Relaxed point defects in CrP2 (C2/m)

Each is one defect in a periodic cell, named by the atoms that it adds and removes. Nearby atoms may have rearranged, and its site needn't be the most stable one. Unless it was free, the lattice is the bulk crystal's, which may come from another functional.

One interstitial He atom (Cr6HeP12), relaxed in r2SCAN with the lattice free:
19
Lattice="-3.4576 0 6.212 -0.6228 -4.5806 -6.22 0.6228 -4.5806 6.22" pbc="T T T"
P -1.255 -4.472 -2.863
Cr -0.58 -6.107 -1.255
Cr -0.581 -3.027 -1.269
P -1.186 -1.527 0.438
P -1.175 -7.63 0.611
P -1.175 -4.585 0.611
Cr -3.521 -4.576 1.261
He -1.311 -1.527 2.498
P -2.856 -6.107 2.926
P -2.844 -3.096 2.922
P -0.667 -6.107 3.277
P -0.632 -3.162 3.357
Cr 0.042 -4.607 4.951
P -2.323 -7.635 5.624
P -2.323 -4.58 5.624
P -2.289 -1.527 5.611
Cr -2.926 -6.107 7.484
Cr -2.899 -3.058 7.481
P -2.221 -4.538 9.142

One interstitial B atom (BCr24P48), relaxed in r2SCAN with the lattice free:
73
Lattice="0 9.0822 0 7.5072 -13.6234 -6.1924 -16.2051 27.2467 0.0283" pbc="T T T"
P 6.345 -9.086 -5.616
P 6.357 -6.071 -5.609
P 2.296 -4.545 -5.606
P 6.357 -3.02 -5.609
P 2.292 -1.521 -5.616
P 2.292 1.513 -5.616
P -1.763 3.019 -5.604
P -1.763 6.055 -5.604
P -1.77 9.078 -5.605
P -5.807 10.58 -5.584
P -5.807 16.659 -5.584
P -5.771 13.619 -5.2
Cr 4.023 -0.004 -4.955
Cr -0.046 4.537 -4.951
Cr 4.026 -6.055 -4.946
Cr 4.026 -3.035 -4.946
Cr -0.043 1.509 -4.935
Cr -0.043 7.565 -4.935
Cr -4.094 9.078 -4.913
Cr -4.104 12.097 -4.914
Cr -8.093 13.619 -4.851
Cr -4.104 15.141 -4.914
Cr -8.138 16.656 -4.914
Cr -8.138 19.664 -4.914
P 0.635 -0.004 -3.328
P 0.639 3.035 -3.326
P 0.639 6.038 -3.326
P -3.407 7.576 -3.267
P -3.407 10.58 -3.267
P -3.397 13.619 -3.262
P -7.464 18.16 -3.256
P -11.518 19.683 -3.278
P -11.504 22.701 -3.27
P -11.518 25.72 -3.278
P -7.473 12.086 -3.25
P -7.473 15.152 -3.25
P 2.793 -3.04 -2.954
P 2.809 -0.004 -2.984
P 2.793 3.032 -2.954
P -1.249 4.537 -2.952
P -1.25 7.566 -2.921
P -5.312 9.078 -2.906
P -1.25 10.59 -2.921
P -5.31 12.085 -2.879
P -5.31 15.154 -2.879
P -9.371 16.65 -2.901
P -9.371 19.671 -2.901
P -9.359 22.701 -2.898
Cr -0.57 3.039 -1.3
Cr -0.57 6.035 -1.3
Cr -4.62 7.572 -1.266
Cr -0.516 9.078 -1.254
Cr -4.62 10.584 -1.266
Cr -4.633 13.619 -1.276
Cr -8.688 15.138 -1.259
Cr -8.701 18.16 -1.264
Cr -8.688 21.182 -1.259
Cr -12.736 22.701 -1.266
Cr -12.768 25.716 -1.299
Cr -12.768 28.769 -1.299
P -2.906 6.053 -0.602
P -2.896 9.078 -0.611
P -2.906 12.103 -0.602
P -6.964 13.619 -0.601
P -6.963 16.648 -0.603
P -6.963 19.673 -0.603
P -11.018 21.193 -0.588
P -11.018 24.209 -0.588
P -15.043 25.483 -0.645
B -14.381 27.243 -0.562
P -11.036 27.243 -0.589
P -15.043 29.002 -0.645
P -15.049 31.784 -0.584

One interstitial H atom (Cr24HP48), relaxed in r2SCAN with the lattice free:
73
Lattice="-0.0014 -9.0451 -0.0081 -7.5277 -13.5633 6.1547 -16.2504 -0.0025 0.0224" pbc="T T T"
P -5.222 -9.052 0.578
P -13.346 -9.048 0.596
P -9.289 -7.551 0.584
P -1.161 -7.524 0.587
P -13.333 -6.015 0.616
P -5.218 -6.038 0.578
P -9.288 -4.529 0.584
P -1.157 -4.523 0.593
P -13.343 -3.02 0.607
P -5.218 -3.018 0.582
P -9.287 -1.51 0.593
P -1.158 -1.517 0.576
Cr -3.491 -10.555 1.247
Cr -3.487 -7.542 1.248
Cr -7.558 -6.05 1.238
Cr -3.489 -4.527 1.25
Cr -7.555 -3.017 1.249
Cr -11.619 -10.555 1.259
Cr -7.553 -9.054 1.254
Cr -15.681 -9.04 1.257
Cr -11.617 -7.541 1.263
Cr -15.68 -6.015 1.294
Cr -11.613 -4.523 1.268
Cr -15.679 -3.022 1.281
P -6.87 -13.593 2.806
P -19.061 -15.084 2.906
P -10.933 -15.078 2.895
P -14.991 -13.564 2.915
P -19.06 -12.062 2.907
P -10.933 -12.061 2.898
P -15.001 -10.555 2.906
P -6.872 -10.56 2.89
P -19.06 -9.05 2.911
P -10.933 -9.049 2.9
P -6.871 -7.551 2.888
P -15 -7.536 2.916
P -8.778 -15.089 3.237
P -4.705 -13.575 3.223
P -8.777 -12.06 3.244
P -4.72 -10.557 3.244
P -4.72 -7.539 3.245
P -16.914 -15.074 3.267
P -12.839 -13.567 3.257
P -16.911 -12.062 3.263
P -12.845 -10.553 3.256
P -8.778 -9.053 3.252
P -16.91 -9.045 3.264
P -12.844 -7.539 3.259
H -6.535 -13.221 4.572
Cr -16.23 -19.599 4.888
Cr -8.088 -19.609 4.891
Cr -20.289 -18.092 4.899
Cr -12.163 -18.092 4.886
Cr -16.229 -16.585 4.895
Cr -8.093 -16.585 4.883
Cr -20.294 -15.079 4.902
Cr -12.161 -15.077 4.89
Cr -16.228 -13.568 4.902
Cr -8.071 -13.579 4.858
Cr -20.289 -12.062 4.905
Cr -12.159 -12.059 4.893
P -14.497 -18.093 5.548
P -14.496 -21.109 5.552
P -18.561 -19.6 5.562
P -10.433 -19.596 5.551
P -22.618 -18.083 5.574
P -18.563 -16.584 5.566
P -10.432 -16.584 5.553
P -22.608 -15.125 5.621
P -14.496 -15.075 5.56
P -18.561 -13.571 5.571
P -10.438 -13.569 5.568
P -22.579 -21.013 5.663

One interstitial O atom (Cr24OP48, net moment 0.8 μB), relaxed in r2SCAN with the lattice free:
73
Lattice="0 9.0642 0 7.5528 -13.5963 -6.1488 -16.3526 27.1927 -0.0312" pbc="T T T"
P 6.377 -9.053 -5.58
P 6.377 -6.057 -5.58
P 2.286 -4.534 -5.578
P 6.326 -3.023 -5.573
P 2.286 -1.512 -5.578
P 2.286 1.509 -5.568
P -1.792 3.022 -5.585
P -1.802 6.041 -5.597
P -1.792 9.061 -5.585
P -5.877 10.573 -5.595
P -5.815 13.516 -5.557
P -5.815 16.695 -5.557
Cr 4.022 -6.049 -4.895
Cr 4.022 -3.023 -4.898
Cr 4.022 0.003 -4.895
Cr -0.056 1.509 -4.914
Cr -0.059 4.549 -4.939
Cr -0.059 7.534 -4.939
Cr -4.125 9.077 -4.91
Cr -4.125 12.07 -4.91
Cr -8.206 13.582 -4.909
Cr -4.129 15.106 -4.904
Cr -8.206 16.629 -4.909
Cr -8.227 19.638 -4.935
P 0.627 -0.07 -3.337
P 0.627 3.089 -3.337
P 0.638 6.041 -3.281
P -3.454 7.548 -3.272
P -3.481 10.573 -3.274
P -7.527 12.075 -3.284
P -3.454 13.598 -3.272
P -7.552 15.106 -3.255
P -7.527 18.136 -3.284
P -11.609 19.638 -3.293
P -11.637 22.658 -3.289
P -11.637 25.681 -3.289
P -1.363 10.573 -2.969
P 2.799 -3.023 -2.902
P 2.793 0.014 -2.885
P 2.793 3.005 -2.885
P -1.303 4.552 -2.938
P -1.303 7.531 -2.938
P -5.371 9.066 -2.915
P -5.371 12.081 -2.915
P -5.378 15.106 -2.923
P -9.476 16.615 -2.926
P -9.453 19.638 -2.941
P -9.476 22.66 -2.926
O 0.589 1.509 -1.444
Cr -0.633 3.071 -1.305
Cr -0.595 6.041 -1.284
Cr -0.633 9.012 -1.305
Cr -4.682 10.573 -1.277
Cr -4.693 13.597 -1.28
Cr -8.777 15.106 -1.286
Cr -4.693 16.614 -1.28
Cr -8.766 18.124 -1.301
Cr -8.766 21.151 -1.301
Cr -12.85 22.664 -1.287
Cr -12.85 25.676 -1.287
Cr -12.761 28.702 -1.262
P -2.949 6.041 -0.595
P -2.96 9.054 -0.609
P -2.96 12.093 -0.609
P -7.032 13.596 -0.624
P -7.032 16.616 -0.624
P -7.024 19.638 -0.627
P -11.083 21.153 -0.625
P -11.111 24.17 -0.618
P -15.207 25.682 -0.637
P -11.083 27.186 -0.625
P -15.207 31.722 -0.637
P -14.813 28.702 -0.214

One interstitial N atom (Cr24NP48), relaxed in r2SCAN with the lattice free:
73
Lattice="0 9.0327 0 7.5708 -13.549 -6.1589 -16.3807 27.0981 -0.0181" pbc="T T T"
P 6.431 -9.025 -5.587
P 6.431 -6.019 -5.587
N 2.651 -3.006 -5.554
P 2.157 -1.391 -5.551
P 2.298 1.51 -5.59
P -1.801 3.005 -5.603
P 2.157 4.412 -5.551
P -1.79 6.027 -5.568
P -1.801 9.049 -5.603
P -5.861 10.543 -5.581
P -5.861 13.555 -5.586
P -5.861 16.564 -5.586
P 6.52 -3.006 -5.544
Cr 4.02 -5.993 -4.91
Cr 4.02 -0.019 -4.91
Cr -0.052 1.51 -4.913
Cr -0.074 4.497 -4.931
Cr -4.125 6.027 -4.914
Cr -0.074 7.557 -4.931
Cr -4.122 9.038 -4.922
Cr -4.122 12.048 -4.922
Cr -8.185 13.541 -4.925
Cr -8.185 16.578 -4.925
Cr -8.215 19.576 -4.924
Cr 4.342 -3.006 -4.84
P 0.643 0.007 -3.268
P 0.643 3.014 -3.268
P 0.701 6.027 -3.303
P -3.433 7.539 -3.275
P -3.425 10.543 -3.29
P -7.525 12.041 -3.276
P -3.433 13.547 -3.275
P -7.509 15.06 -3.281
P -7.525 18.078 -3.276
P -11.654 19.576 -3.293
P -11.579 22.569 -3.266
P -11.579 25.615 -3.266
P 2.903 -3.006 -2.864
P 2.817 -0.009 -2.897
P 2.817 3.03 -2.897
P -1.265 4.528 -2.919
P -1.265 7.526 -2.919
P -5.351 9.043 -2.926
P -1.272 10.543 -2.898
P -5.351 12.043 -2.926
P -5.351 15.06 -2.918
P -9.434 16.585 -2.943
P -9.492 19.576 -2.945
P -9.434 22.567 -2.943
Cr -0.561 3.031 -1.269
Cr -0.553 6.027 -1.287
Cr -4.672 7.545 -1.271
Cr -0.561 9.023 -1.269
Cr -4.672 10.543 -1.328
Cr -4.672 13.541 -1.271
Cr -8.777 15.06 -1.3
Cr -8.796 18.067 -1.296
Cr -8.796 21.084 -1.296
Cr -12.848 22.579 -1.275
Cr -12.848 25.606 -1.275
Cr -12.866 28.609 -1.29
P -7.156 19.576 -0.725
P -2.933 6.027 -0.59
P -2.876 8.96 -0.606
P -2.876 12.126 -0.606
P -7.073 13.562 -0.637
P -7.073 16.557 -0.637
P -11.123 21.076 -0.616
P -11.118 24.092 -0.616
P -15.193 25.599 -0.612
P -11.123 27.109 -0.616
P -15.193 28.609 -0.637
P -15.193 31.618 -0.612
